Relaxed surfaces of SiO2 (P41212)

Miller indices refer to the conventional cell with roughly a = 5.0 Å, c = 6.9 Å. A slab's termination, or an adsorbate's site, needn't be the most stable one. Unless it was free, the lattice is the bulk crystal's, which may come from another functional.

A (321) slab (64 O and 32 Si atoms), relaxed in r2SCAN+rVV10 with the first 36 atoms held:
96
Lattice="9.6678 0 0 -2.7352 12.567 0 0 0 24.0945" pbc="T T F"
O 8.348 4.523 10.212
Si 4.336 9.163 10.185
Si 2.353 3.872 10.346
Si 0.116 8.589 10.35
O 0.362 10.183 10.277
O 7.946 0.109 10.481
O 6.026 3.249 10.577
Si -0.255 11.558 10.854
O 4.089 7.772 10.968
O 1.176 4.693 11.082
O 3.948 10.411 11.13
O 3.531 3.566 11.405
Si -0.37 4.518 11.516
O 0.906 12.444 11.543
O 5.324 5.538 11.608
Si 5.077 3.944 11.681
Si 4.579 11.794 11.677
O 0.504 8.031 11.813
O -1.416 11.171 11.909
Si 4.707 6.913 12.186
O -0.617 3.127 12.299
O 6.137 0.048 12.414
O -0.759 5.766 12.462
O 5.757 11.487 12.737
Si 1.856 12.44 12.848
O 0.617 0.893 12.94
O 5.868 7.799 12.875
Si -0.127 7.148 13.009
Si -2.365 11.866 13.013
O 5.466 3.386 13.144
O 3.546 6.526 13.24
Si 0 2.267 13.517
O 1.609 11.049 13.631
O -1.305 7.969 13.745
O 4.202 1.121 13.793
O 1.05 6.842 14.068
O 8.078 5.834 6.012
O 2.014 12.5 6.21
O 2.108 7.34 7.342
O 1.579 0.453 7.49
Si 7.874 6.004 7.504
Si 2.142 11.99 7.631
O 1.671 10.291 7.788
O 7.152 7.504 7.978
Si 2.17 8.808 8.113
O -1.959 10.289 8.232
Si -2.089 11.896 8.245
O 6.112 12.468 8.167
O 6.934 4.807 8.301
O -0.179 6.012 8.309
Si 1.371 6.298 8.419
O 3.553 12.228 8.503
Si 2.486 1.009 8.736
O 3.911 0.329 8.769
O 3.595 9.025 8.786
Si 7.554 0.534 8.948
O 7.548 2.166 8.866
Si 7.191 8.806 8.89
O 2.355 5.132 9.088
Si 7.18 3.681 9.429
O 1.248 7.957 9.357
O 2.219 2.456 9.463
O 5.896 9.276 9.743
O -1.15 12.419 9.735
O -1.407 8.35 10.04
Si 6.832 7.623 14.206
Si 4.763 2.524 14.281
O 1.015 3.146 14.416
Si 2.597 7.15 14.402
O 8.364 1.891 14.456
O -2.031 11.218 14.45
O 2.8 8.786 14.598
O 3.529 3.476 14.825
O 6.609 6.15 14.82
Si 2.211 10.267 14.924
O 6.501 8.88 15.205
O 5.808 2.14 15.4
O 3.378 11.317 15.543
Si 2.052 2.735 15.642
Si 7.378 2.366 15.659
O 3.052 6.27 15.679
Si 7.117 10.286 15.663
O 2.123 1.248 15.987
O 1.042 10.131 15.998
O 7.549 3.885 16.091
Si 3.566 4.782 16.058
Si 4.635 12.025 16.178
Si 6.691 5.364 16.338
O 5.869 11.103 16.379
O 5.088 4.781 16.476
O 7.533 0.954 16.628
O 2.312 3.98 16.724
O -1.394 10.223 16.773
Si 0.083 10.704 17.167
O 7.233 6.261 17.44
O 0.604 11.351 18.422

A (114) slab (56 O and 28 Si atoms), relaxed in r2SCAN+rVV10 with the first 30 atoms held:
84
Lattice="6.9256 0 0 0 15.4064 0 0 0 24.0297" pbc="T T F"
O 3.093 12.697 10.311
O 4.716 14.739 10.299
Si 4.766 3.692 10.499
Si 2.159 11.395 10.499
O 4.716 8.051 10.698
O 3.093 10.093 10.686
O 2.21 15.09 11.022
O 0.369 1.529 11.105
Si 3.463 14.075 11.069
O 3.832 2.741 11.408
Si 0 5.602 11.444
O 5.673 4.586 11.492
O 6.556 9.584 11.828
O 1.253 11.625 11.815
Si 1.303 0.579 12.015
Si 5.622 8.282 12.015
O 1.253 4.938 12.214
O 6.556 6.98 12.202
O 5.673 11.977 12.538
Si 0 10.962 12.586
O 3.832 13.822 12.621
O 0.369 15.035 12.925
O 2.21 1.473 13.008
Si 3.463 2.489 12.96
O 3.093 6.471 13.344
O 4.716 8.512 13.332
Si 2.159 5.169 13.531
Si 4.766 12.872 13.531
O 4.716 1.825 13.731
O 3.093 3.866 13.718
O 3.017 0.701 5.685
Si 3.692 0.567 7.025
O 2.694 4.103 7.097
O 1.387 12.794 7.076
O 4.263 6.476 7.192
Si 2.979 5.674 7.277
O 1.545 6.36 7.601
O 6.321 10.861 7.553
O 4.579 14.803 7.658
O 3.678 1.784 8.12
Si 0.447 12.166 8.09
Si 5.902 9.501 8.153
Si 2.817 3.119 8.4
O 6.866 8.293 8.464
O 4.373 9.302 8.506
O 6.641 0.463 8.836
O 1.371 2.639 8.916
Si 1.024 7.138 8.907
O 6.302 13.163 8.896
Si 5.596 14.609 8.921
O 1.134 11.189 9.285
O 3.607 4.183 9.424
O 5.809 2.917 9.544
Si 0.099 1.856 9.555
O 2.298 7.873 9.58
O 0.373 6.068 9.923
Si 3.569 8.808 9.851
O 0.373 10.496 14.107
Si 3.569 7.756 14.179
O 2.298 8.691 14.449
O 5.809 13.646 14.486
Si 0.099 14.707 14.475
O 3.607 12.38 14.605
O 1.134 5.374 14.744
Si 5.596 1.955 15.109
O 6.302 3.401 15.134
Si 1.024 9.425 15.123
O 1.371 13.925 15.114
O 6.641 0.694 15.194
O 4.373 7.262 15.524
O 6.866 8.27 15.566
Si 2.817 13.444 15.63
Si 0.447 4.397 15.939
Si 5.902 7.063 15.877
O 3.678 14.78 15.91
O 4.579 1.761 16.371
O 1.545 10.204 16.429
O 6.321 5.703 16.476
O 4.263 10.087 16.837
Si 2.979 10.89 16.752
O 2.694 12.461 16.933
Si 3.692 0.59 17.005
O 1.387 3.769 16.954
O 3.017 0.456 18.345

A (111) slab (32 O and 16 Si atoms), relaxed in r2SCAN+rVV10 with the first 18 atoms held:
48
Lattice="6.9256 0 0 3.4628 7.5824 0 0 0 25.911" pbc="T T F"
Si 3.463 3.824 10.588
O 1.253 0.364 10.824
O 3.093 2.267 10.808
O 7.295 5.705 11.497
Si 2.159 1.338 11.739
O 3.832 4.553 11.981
O 3.093 0.408 12.67
O 1.253 2.312 12.654
Si 6.926 6.434 12.89
O 5.673 3.027 13.021
Si 4.766 4.338 13.279
O 5.673 5.65 13.537
Si 6.926 2.243 13.669
O 6.556 0.686 13.889
O 8.178 6.365 13.904
O 3.832 4.124 14.577
Si 9.085 7.339 14.82
O 7.295 2.972 15.062
O 1.299 0.385 5.665
Si 4.611 7.289 6.994
O 4.964 5.752 7.37
O 6.209 3.41 7.726
O 4.223 1.425 8.201
O 0.457 0.253 8.327
Si 5.807 4.83 8.348
Si 5.315 2.378 8.655
O 6.986 5.701 8.997
O 4.728 3.997 9.494
Si 6.888 0.475 9.841
O 6.291 1.967 9.92
O 2.162 4.484 9.927
Si 8.147 5.774 10.131
O 9.168 7.016 10.204
O 3.186 6.447 15.691
O 4.679 0.654 15.821
Si 3.479 4.891 15.943
Si 8.175 2.903 16.438
O 2.286 1.651 16.547
O 2.166 4.23 16.603
O 4.863 4.675 16.776
Si 3.73 1.08 17.083
O 6.989 2.929 17.534
Si 5.546 3.596 17.826
O 4.492 2.316 17.907
O 6.85 7.27 17.924
Si 5.585 6.363 18.467
O 4.232 7.006 18.699
O 5.924 4.808 18.91

A (210) slab (40 O and 20 Si atoms), relaxed in r2SCAN+rVV10 with the first 24 atoms held:
60
Lattice="6.7455 0 0 0 10.9503 0 0 0 24.7618" pbc="T T F"
Si 0 8.348 10.332
O 3.775 3.308 10.539
Si 5.059 2.332 10.603
O 1.285 7.711 11.076
O 6.344 3.075 11.24
O 2.088 0.348 11.262
O 2.971 5.685 11.332
O 5.461 8.412 11.309
O 4.657 1.049 11.496
O 0.402 5.452 12.032
Si 1.686 6.429 11.969
Si 3.373 0.412 12.239
Si 0 3.968 12.522
O 3.775 9.879 12.729
Si 5.059 8.902 12.793
O 1.285 3.331 13.266
O 6.344 9.645 13.43
O 2.971 1.305 13.522
O 5.461 4.032 13.499
O 2.088 6.919 13.453
O 4.657 7.62 13.686
O 0.402 1.072 14.223
Si 1.686 2.049 14.159
Si 3.373 6.982 14.429
O 6.249 0.48 6.935
O 0.445 3.03 7.494
O 6.303 5.507 7.572
O 4.398 7.785 7.844
O 1.714 7.636 7.874
Si 6.684 1.454 8.018
Si 0.621 4.443 8.091
Si 2.956 8.439 8.217
Si 5.266 6.517 8.402
O 1.321 1.092 8.9
O 4.247 5.445 9.047
O 5.529 1.92 9.136
O 2.933 9.811 9.078
O 1.764 4.67 9.172
O 6.305 7.155 9.385
Si 1.707 10.756 9.75
O 0.393 9.804 9.826
Si 3.197 4.737 10.035
Si 6.57 10.594 14.726
O 3.766 5.526 14.936
Si 5.08 4.575 15.012
O 2.932 8.176 15.377
O 2.156 2.46 15.626
O 5.136 10.66 15.59
O 6.306 5.52 15.683
O 0.874 9.885 15.715
O 4.694 3.288 15.861
Si 1.894 8.814 16.359
Si 6.328 6.891 16.545
Si 3.311 2.926 16.744
Si 3.994 10.888 16.67
O 1.025 7.545 16.918
O 5.086 7.694 16.888
O 2.93 9.824 17.19
O 3.817 1.351 17.268
O 2.876 3.9 17.827

A (110) slab (48 O and 24 Si atoms), relaxed in r2SCAN+rVV10 with the first 28 atoms held:
72
Lattice="6.9256 0 0 0 13.4911 0 0 0 24.1084" pbc="T T F"
O 3.832 2.088 10.323
O 3.093 4.657 10.323
O 3.832 8.834 10.323
O 3.093 11.403 10.323
Si 0 0 10.374
Si 0 6.746 10.374
Si 3.463 3.373 11.229
Si 3.463 10.118 11.229
O 0.369 1.285 11.28
O 6.556 5.461 11.28
O 0.369 8.03 11.28
O 6.556 12.206 11.28
O 2.21 2.971 12.163
O 4.716 3.775 12.163
O 2.21 9.717 12.163
O 4.716 10.52 12.163
Si 1.303 1.686 12.533
Si 5.622 5.059 12.533
Si 1.303 8.432 12.533
Si 5.622 11.805 12.533
O 2.21 0.402 12.902
O 4.716 6.344 12.902
O 2.21 7.147 12.902
O 4.716 13.089 12.902
O 0.369 2.088 13.786
O 6.556 4.657 13.786
O 0.369 8.834 13.786
O 6.556 11.403 13.786
Si 4.068 6.085 6.977
Si 4.068 12.831 6.977
O 5.59 5.323 7.61
O 5.59 12.068 7.61
O 2.953 5.094 7.742
O 2.953 11.84 7.742
O 3.814 0.759 7.879
O 3.814 7.504 7.879
Si 6.257 4.097 8.305
Si 6.257 10.842 8.305
O 5.439 2.772 8.395
O 5.439 9.518 8.395
O 0.844 3.97 8.763
O 0.844 10.716 8.763
Si 4.618 1.5 9.049
Si 4.618 8.246 9.049
Si 2.097 5.052 9.091
Si 2.097 11.797 9.091
O 1.278 6.394 9.435
O 1.278 13.14 9.435
O 5.669 0.4 9.504
O 5.669 7.146 9.504
Si 3.462 0.001 13.851
Si 3.462 6.746 13.851
O 3.757 1.376 14.624
O 3.172 5.37 14.624
O 3.757 8.122 14.624
O 3.172 12.115 14.624
Si 0.002 3.372 14.761
Si 0.002 10.117 14.761
O 5.772 2.736 15.684
O 1.155 4.012 15.682
O 5.772 9.481 15.684
O 1.155 10.758 15.682
Si 4.318 2.057 16.003
Si 2.61 4.689 16.003
Si 4.318 8.803 16.003
Si 2.61 11.434 16.003
O 3.463 3.372 16.403
O 3.463 10.118 16.403
O 4.303 0.793 17.051
O 2.625 5.953 17.051
O 4.303 7.538 17.051
O 2.625 12.699 17.051

A (211) slab (40 O and 20 Si atoms), relaxed in r2SCAN+rVV10 with the first 23 atoms held:
60
Lattice="8.3357 0 0 -2.5817 9.3167 0 0 0 24.1292" pbc="T T F"
O 0.106 8.971 10.305
O 5.331 7.413 10.473
O 0.692 3.406 10.684
O 3.078 2.207 10.811
Si 0.615 7.509 10.763
Si -0.541 2.424 11.026
Si 2.262 3.585 11.02
O -0.618 6.763 11.488
O 6.532 3.279 11.558
Si 6.148 6.984 11.798
O 1.878 7.602 11.765
O -0.032 1.361 12.13
O 5.565 5.6 12.388
O 2.454 4.042 12.556
O 6.151 0.035 12.767
Si 6.074 4.137 12.846
O 5.955 8.153 12.894
Si 7.72 0.214 13.103
Si 2.336 8.369 13.109
O 4.84 3.392 13.571
O 1.073 9.224 13.642
O -0.999 4.231 13.848
Si 3.271 3.613 13.881
O 6.921 1.356 7.481
O 2.175 5.021 7.481
O 5.923 6.01 8.32
O 5.59 8.605 8.276
Si -0.128 0.87 8.444
O -0.395 4.011 8.373
Si 6.531 4.56 8.353
O 5.385 3.409 8.514
Si 5.777 1.847 8.553
O 3.451 7.007 8.746
O 4.371 1.087 8.823
O 1.419 1.316 8.772
Si 2.295 5.755 8.815
Si 4.993 7.223 8.914
O 1.034 6.636 9.49
Si 2.884 1.089 9.628
O 7.159 1.514 9.754
O 2.811 4.786 10.11
O 2.784 7.213 14.161
O 2.731 2.214 14.446
O 7.993 0.679 14.616
Si 3.439 0.824 15.025
O 3.003 4.702 15.006
Si -0.65 4.968 15.274
Si 2.369 6.128 15.256
O 0.718 5.919 15.365
O 2.068 0.137 15.742
O 6.249 5.802 15.671
Si 0.513 0.344 15.944
O 4.732 0.903 15.866
Si 5.116 6.798 16.172
O -0.468 3.817 16.359
O 3.57 6.553 16.429
O 5.645 8.218 16.505
O 0.077 1.414 17.074
Si 7.458 2.654 17.405
O 6.57 2.906 18.596

A (113) slab (48 O and 24 Si atoms), relaxed in r2SCAN+rVV10 with the first 30 atoms held:
72
Lattice="6.9256 0 0 3.4628 12.3863 0 0 0 26.6588" pbc="T T F"
O 9.136 10.16 11.044
O 0.369 0.856 11.053
Si 3.463 9.158 11.215
O 3.093 5.159 11.322
O 4.716 3.135 11.584
Si 8.229 11.17 11.92
O 8.178 6.819 12.255
O 6.556 4.794 12.517
Si 6.926 0.795 12.624
O 3.832 9.097 12.786
O 9.136 12.179 12.796
Si 5.622 3.525 12.863
O 5.673 7.256 12.929
O 7.295 10.338 12.939
Si 6.926 6.254 13.101
O 6.556 2.255 13.208
O 1.253 0.231 13.47
Si 4.766 8.266 13.806
O 4.716 3.914 14.141
O 3.093 1.89 14.403
Si 6.926 10.277 14.51
Si 2.159 0.62 14.749
O 7.295 6.193 14.672
O 5.673 9.275 14.682
O 2.21 4.352 14.815
O 3.832 7.434 14.825
Si 3.463 3.35 14.987
O 6.556 11.737 15.094
O 8.178 9.713 15.356
Si 8.229 5.361 15.691
O 7.093 1.085 6.234
Si 6.798 2.061 7.338
O 5.677 3.205 7.428
O 5.951 5.791 7.829
O 4.216 8.581 8.028
Si 5.37 4.386 8.491
O 7.52 2.214 8.771
O 6.528 10.041 8.801
Si 5.413 8.812 8.923
O 3.902 4.022 9.09
O 1.938 0.076 9.272
Si 6.713 6.171 9.258
O 8.299 6.203 9.584
O 6.162 7.605 9.752
Si 1.386 1.451 9.939
O 6.221 4.715 9.88
Si 5.999 11.104 9.877
O 4.815 9.893 10.452
O 2.397 2.529 10.611
Si 3.515 3.724 10.65
O 3.199 7.688 10.689
O 7.101 11.722 10.897
Si 2.188 6.454 10.96
O 5.788 1.869 15.832
O 1.135 0.71 16.071
Si 3.563 7.267 16.394
O 3.818 3.179 16.581
O 2.24 6.354 16.563
Si 6.531 0.643 16.687
O 7.121 4.737 16.657
Si 8.983 9.861 16.764
O 9.495 11.443 16.824
O 3.289 8.798 16.895
O 4.813 6.415 17.002
Si 5.28 2.719 17.22
Si 6.028 5.511 17.61
O 7.919 9.254 17.884
O 5.995 1.456 18.077
O 5.478 4.076 18.189
O 6.907 6.701 18.362
Si 6.727 8.332 18.47
O 5.48 8.923 19.09

A (212) slab (48 O and 24 Si atoms), relaxed in r2SCAN+rVV10 with the first 31 atoms held:
72
Lattice="8.3357 0 0 -2.877 10.5656 0 0 0 25.36" pbc="T T F"
Si 2.04 2.398 10.534
O 2.466 10.112 10.614
O 0.471 2.037 10.653
O 6.31 2.877 10.926
Si 3.049 5.223 10.988
O -0.253 7.657 11.076
O 4.619 4.88 11.153
Si 7.573 2.209 11.679
O 2.857 1.96 11.857
Si 2.976 10.317 12.133
O 7.115 0.755 12.209
O -0.644 10.015 12.178
Si -0.837 8.424 12.37
O 2.466 5.572 12.451
O 5.929 8.063 12.49
Si 3.049 0.684 12.824
O 3.433 8.903 12.763
O -0.253 3.118 12.913
O 4.619 0.341 12.99
Si 4.696 8.235 13.516
O -0.02 7.986 13.693
O -0.644 5.475 14.015
Si 2.976 5.777 13.97
O 4.238 6.781 14.046
Si -0.837 3.885 14.207
O 2.466 1.033 14.288
O 5.929 3.523 14.327
O 3.433 4.364 14.6
Si 0.172 6.71 14.661
O 5.205 9.144 14.75
O 1.742 6.367 14.826
O 4.95 8.741 6.901
O 3.352 1.78 7.099
Si 1.862 1.366 7.772
O -1.319 10.349 7.889
O 0.812 2.459 7.96
Si 5.756 9.252 8.095
O 5.438 0.88 8.438
Si 4.291 2.003 8.401
O 2.331 8.743 8.525
O 0.452 6.774 8.827
O 4.9 3.456 8.884
Si 1.866 7.383 9.12
O -1.899 8.033 9.064
Si 3.129 10.099 9.121
O 4.709 9.981 9.225
O 2.945 1.6 9.403
Si -0.957 6.955 9.714
O 6.753 5.428 9.856
O 2.856 6.54 10.009
Si 5.708 4.178 10.14
O 2.225 4.003 10.35
Si 4.774 3.959 15.431
O -0.102 3.09 15.481
O 2.747 8.826 15.587
Si 3.175 1.317 15.787
Si 0.324 1.659 16.04
O 4.259 2.495 16.002
O -0.509 7.021 16.053
O 7.758 0.423 16.244
Si 4.303 9.225 16.228
O 5.357 5.143 16.389
O 0.891 10.534 16.425
O 1.794 1.683 16.621
O 5.125 7.94 16.877
Si 1.934 9.378 16.905
Si 5.12 6.424 17.567
Si -0.427 7.449 17.552
O 3.315 9.718 17.655
O 0.828 8.388 17.785
O -1.568 6.729 18.34
O 4.011 6.046 18.54

A (312) slab (64 O and 32 Si atoms), relaxed in r2SCAN+rVV10 with the first 36 atoms held:
96
Lattice="9.6678 0 0 -0.2546 11.8897 0 0 0 24.9882" pbc="T T F"
O 8.348 9.841 10.32
Si 7.557 5.808 10.49
O 0.759 1.793 10.649
O 1.722 7.787 10.614
Si 2.353 9.273 10.664
O 6.026 8.764 11.091
O 1.176 10.293 11.082
O 1.864 5.247 11.347
O 5.324 11.267 11.294
Si 4.961 0.866 11.376
Si 9.298 10.275 11.55
O 6.122 1.932 11.727
O 3.531 9.34 11.765
Si 5.077 9.789 11.898
O 8.909 11.768 12.021
Si 0.127 1.364 12.072
O 7.946 5.774 12.056
O 3.8 0.855 12.499
O 8.617 2.385 12.489
O 3.098 3.358 12.701
Si 2.481 4.846 12.783
O 9.051 9.228 12.755
Si 7.072 2.366 12.957
O 3.642 5.913 13.134
O 1.305 1.432 13.172
Si 2.851 1.881 13.305
O 6.683 3.859 13.428
Si 7.315 5.345 13.479
O 5.466 9.755 13.463
O 1.32 4.836 13.906
O 6.137 6.366 13.897
O 0.617 7.339 14.108
O 6.825 1.319 14.162
Si 0 8.827 14.191
Si 4.591 6.347 14.365
O 8.492 5.413 14.58
O 5.038 9.879 6.881
O 2.802 11.169 6.99
O 7.121 0.313 7.351
O 4.321 1.856 7.504
O 8.526 3.308 7.636
Si 3.717 10.095 7.821
Si 6.053 10.866 7.806
Si 3.521 0.549 7.933
Si 7.87 1.797 8.02
O 5.639 6.583 8.028
O 9.19 1.025 8.553
O 1.115 3.227 8.648
O 4.563 11.428 8.604
O 2.166 0.795 8.723
Si 9.561 4.308 8.686
O 6.685 9.691 8.667
O 4.642 4.075 8.806
O 6.603 2.223 8.909
Si 5.019 2.56 8.854
O 0.85 5.686 8.908
Si 0.904 1.694 9.088
Si 4.976 5.694 9.097
O 2.976 9.445 9.083
O 3.47 6.208 9.541
O 8.437 4.626 9.802
O 7.845 7.309 9.879
O 4.362 1.599 10.03
Si 1.962 6.24 10.045
Si 7.189 8.795 9.958
O 5.973 5.496 10.44
O 1.157 9.921 14.449
O 4.086 7.828 14.619
Si 0.507 5.942 14.739
O 3.143 1.752 14.876
Si 4.829 9.247 14.893
O 7.19 10.933 15.106
O 8.47 8.665 15.248
O 3.686 10.309 15.29
Si 7.389 0.556 15.471
O 5.497 3.146 15.59
O 8.99 1.028 15.652
O 4.499 5.502 15.782
Si 2.128 9.983 15.824
O 5.981 8.924 15.963
Si 7.465 9.642 16.165
Si 2.738 1.088 16.295
Si 8.477 5.008 16.284
Si 0.023 2.16 16.427
O 0.261 5.731 16.351
O 1.805 11.566 16.363
Si 5.528 4.502 16.515
O 8.794 3.449 16.614
O 6.982 5.307 16.687
O 1.908 8.751 16.708
O 6.626 1.148 16.799
O 1.52 2.169 16.835
Si 5.382 2.178 16.931
O 4.027 1.364 17.222
O 7.929 10.155 17.53
O 5.388 3.57 17.878

A (201) slab (40 O and 20 Si atoms), relaxed in r2SCAN+rVV10 with the first 22 atoms held:
60
Lattice="4.8971 0 0 0 14.3524 0 0 0 25.9391" pbc="T T F"
Si 0.922 4.355 11.03
O 1.302 2.84 11.44
O 4.272 4.656 11.379
O 3.596 13.596 11.463
O 1.147 10.846 11.741
O 1.824 5.433 11.825
O 3.75 7.249 11.764
Si 3.37 5.734 12.174
Si 3.975 0.143 12.75
O 0.625 0.598 12.675
O 3.073 1.48 12.831
Si 1.527 1.935 12.756
Si 0.922 10.696 13.332
O 1.302 9.181 13.741
O 4.272 10.997 13.681
O 3.596 5.584 13.765
O 1.147 2.834 14.043
O 1.824 11.774 14.127
O 3.75 13.59 14.066
Si 3.37 12.075 14.476
O 0.625 6.938 14.977
Si 3.975 6.484 15.051
O 3.437 0.354 7.162
O 0.522 2.185 7.868
Si 3.893 1.527 8.023
O 3.04 2.983 8.074
Si 1.544 3.202 8.447
O 3.568 7.103 9.095
O 1.357 10.834 9.211
O 4.271 12.69 9.174
Si 0.877 12.299 9.344
O 1.131 4.369 9.399
O 3.823 1.056 9.635
O 1.829 13.53 9.551
Si 3.395 13.885 9.891
Si 3.945 7.986 10.288
O 0.607 8.554 10.408
Si 1.576 9.779 10.526
O 3.122 9.441 10.56
Si 1.513 8.283 15.069
O 3.054 7.791 15.194
O 1.348 0.75 15.341
Si 0.897 2.365 15.675
O 4.161 2.777 15.734
Si 3.25 3.997 16.048
O 3.557 11.957 16.095
O 1.726 3.77 16.186
O 3.808 5.442 16.302
O 1.117 9.246 16.303
Si 1.439 0.344 16.926
Si 3.893 12.976 17.326
O 0.533 13.407 17.347
O 0.94 1.797 17.378
O 2.941 14.256 17.368
Si 0.843 8.81 17.878
O 4.169 9.356 18.131
O 1.185 7.392 18.299
Si 3.148 10.48 18.4
O 1.648 10.133 18.633
O 3.601 11.982 18.615

A (301) slab (56 O and 28 Si atoms), relaxed in r2SCAN+rVV10 with the first 34 atoms held:
84
Lattice="4.8971 0 0 0 20.8207 0 0 0 26.4018" pbc="T T F"
O 4.272 5.525 10.938
O 3.75 8.145 11.034
Si 1.527 17.237 11.021
O 0.625 15.899 11.088
O 3.073 16.794 11.145
O 1.302 3.727 11.199
Si 3.975 15.456 11.212
O 1.824 6.347 11.295
O 3.596 0.155 11.62
Si 3.37 6.684 11.609
Si 0.922 11.744 12.211
O 1.147 18.273 12.2
O 4.272 12.081 12.524
Si 1.527 2.973 12.607
O 3.75 14.701 12.621
O 0.625 1.635 12.674
O 3.073 2.529 12.732
Si 3.975 1.191 12.799
O 1.302 10.283 12.785
O 1.824 12.903 12.882
O 3.596 6.711 13.206
Si 3.37 13.241 13.195
O 1.147 4.009 13.786
Si 0.922 18.3 13.797
O 4.272 18.638 14.111
O 3.75 0.437 14.207
Si 1.527 9.529 14.194
O 0.625 8.191 14.261
O 3.073 9.085 14.318
Si 3.975 7.748 14.385
O 1.302 16.84 14.372
O 1.824 19.459 14.469
O 3.596 13.268 14.793
Si 3.37 19.797 14.782
O 3.44 0.881 7.245
O 0.546 2.748 7.737
O 3.062 3.587 7.864
Si 3.91 2.134 7.976
Si 1.562 3.828 8.207
O 3.536 7.422 8.456
O 1.128 5.074 9.038
O 0.543 9.199 9.348
Si 3.898 8.545 9.422
O 3.056 10.022 9.413
O 4.233 19.925 9.38
Si 0.858 19.604 9.521
O 3.839 1.84 9.634
O 1.346 18.136 9.622
O 1.802 0.024 9.706
Si 1.567 10.275 9.79
Si 3.381 0.355 10.029
O 3.596 14.441 10.097
O 1.157 11.554 10.596
Si 0.908 5.201 10.665
O 1.35 2.082 15.309
O 1.131 10.612 15.323
Si 0.9 3.723 15.469
O 4.166 4.15 15.486
Si 3.25 5.393 15.683
O 3.798 6.861 15.744
O 1.726 5.174 15.819
O 0.649 14.753 15.838
Si 1.54 16.101 15.785
Si 4.004 14.337 15.934
O 3.091 15.66 15.928
O 3.56 19.856 16.402
Si 1.44 1.846 16.93
Si 0.992 10.263 16.943
O 1.147 17.18 16.921
O 0.943 3.341 17.22
O 1.392 8.849 17.342
O 4.337 10.794 17.301
O 3.764 13.465 17.311
O 2.939 1.453 17.421
Si 3.32 11.958 17.384
Si 3.893 0.176 17.519
O 0.531 0.613 17.487
O 1.818 11.61 17.59
Si 0.866 16.906 18.531
O 4.194 17.484 18.72
Si 3.167 18.625 18.874
O 3.609 20.145 18.906
O 1.199 15.537 19.096
O 1.671 18.297 19.153

A (100) slab (24 O and 12 Si atoms), relaxed in r2SCAN+rVV10 with the first 12 atoms held:
36
Lattice="4.8971 0 0 0 6.7455 0 0 0 27.1621" pbc="T T F"
O 3.596 2.088 11.757
Si 1.527 5.059 12.054
O 3.073 4.657 12.28
O 0.625 3.775 12.434
Si 3.975 3.373 12.659
O 1.147 6.344 12.956
O 3.75 2.971 14.206
Si 0.922 0 14.503
O 4.272 0.402 14.728
O 1.824 1.285 14.883
Si 3.37 1.686 15.108
O 1.302 5.461 15.405
O 3.519 1.758 7.007
O 0.577 3.655 7.424
O 3.096 4.509 7.367
Si 1.592 4.807 7.627
Si 3.93 3.056 7.688
O 1.144 6.239 8.09
O 3.82 3.036 9.353
Si 0.928 0.037 9.625
O 4.29 0.41 9.868
O 1.849 1.31 9.948
Si 3.399 1.725 10.19
O 1.331 5.473 10.499
O 3.566 2.1 16.663
Si 1.498 5.097 16.972
O 3.048 4.683 17.214
O 0.607 3.782 17.294
Si 3.969 3.41 17.537
O 1.077 6.409 17.81
O 3.753 2.866 19.072
Si 3.305 1.435 19.535
Si 0.967 6.429 19.474
O 4.32 0.282 19.738
O 1.801 1.136 19.795
O 1.378 5.131 20.155

A (312) slab (64 O and 32 Si atoms), relaxed in r2SCAN+rVV10 with the first 41 atoms held:
96
Lattice="9.6678 0 0 -0.2546 11.8897 0 0 0 26.3575" pbc="T T F"
O 2.843 11.214 11
Si 2.481 0.812 11.082
O 9.051 5.194 11.053
Si 6.817 10.222 11.256
O 3.642 1.879 11.433
O 1.05 9.287 11.471
Si 2.596 9.736 11.604
O 6.428 11.715 11.727
Si 7.315 1.311 11.778
O 5.466 5.721 11.762
O 1.32 0.802 12.205
O 6.137 2.332 12.195
O 0.617 3.305 12.407
Si 0 4.793 12.489
O 6.57 9.175 12.461
Si 4.591 2.313 12.663
O 1.161 5.86 12.84
O 8.492 1.378 12.878
Si 0.37 1.827 13.011
O 4.202 3.806 13.134
Si 4.834 5.292 13.185
O 2.985 9.702 13.169
O 8.507 4.783 13.612
O 3.656 6.312 13.603
O 7.804 7.286 13.814
O 4.344 1.266 13.868
Si 7.187 8.774 13.897
Si 2.11 6.294 14.071
O 8.348 9.841 14.248
O 6.012 5.359 14.286
Si 7.557 5.808 14.419
O 1.722 7.787 14.542
O 0.759 1.793 14.577
Si 2.353 9.273 14.592
O 6.026 8.764 15.02
O 1.176 10.293 15.01
O 5.324 11.267 15.222
Si 4.961 0.866 15.304
O 1.864 5.247 15.275
Si 9.298 10.275 15.478
O 3.531 9.34 15.693
O 1.917 0.702 7.405
O 7.716 2.863 8.16
O 9.143 0.669 8.329
Si 2.765 1.884 8.264
O 4.276 1.836 8.448
O 2.099 3.385 8.447
Si 0.914 0.081 8.54
O 6.573 0.252 8.644
O 3.989 5.46 8.576
O 8.417 5.464 8.67
Si 7.702 1.281 8.831
Si 7.43 4.226 8.875
O 0.642 10.404 9.071
Si 2.668 4.745 9.176
O 1.341 5.716 9.292
O 1.748 1.103 9.665
O 6.111 4.447 9.653
Si 9.523 6.1 9.748
O 5.404 7.034 9.743
O 9.407 7.752 9.792
O 5.795 9.694 10.091
Si 4.842 5.424 10.153
Si 0.013 9.335 10.207
Si 4.933 8.402 10.253
O 7.989 1.781 10.393
O 3.404 4.665 10.663
O 8.317 10.048 10.688
O 3.472 8.615 10.788
O 5.994 2.024 15.667
Si 5.08 9.774 15.844
O 8.866 11.799 15.843
Si 9.619 1.402 15.952
O 7.944 5.757 15.977
O 3.667 0.912 16.35
O 8.481 2.439 16.307
Si 2.629 2.022 16.725
O 9.062 9.246 16.662
O 3.05 3.52 16.788
Si 2.416 5.072 16.783
Si 6.966 2.345 16.979
O 3.522 6.187 17.044
O 1.178 1.561 17.074
O 6.686 3.885 17.408
Si 7.249 5.388 17.402
O 5.407 9.736 17.422
O 6.04 6.395 17.706
O 1.143 5.039 17.765
O 6.735 1.228 18.053
Si 4.542 6.32 18.358
O 8.415 5.607 18.52
Si 0.268 6.054 18.674
Si 4.943 9.338 18.927
O 4.358 7.846 18.983
O 4.213 5.146 19.346
O 0.871 7.144 19.529
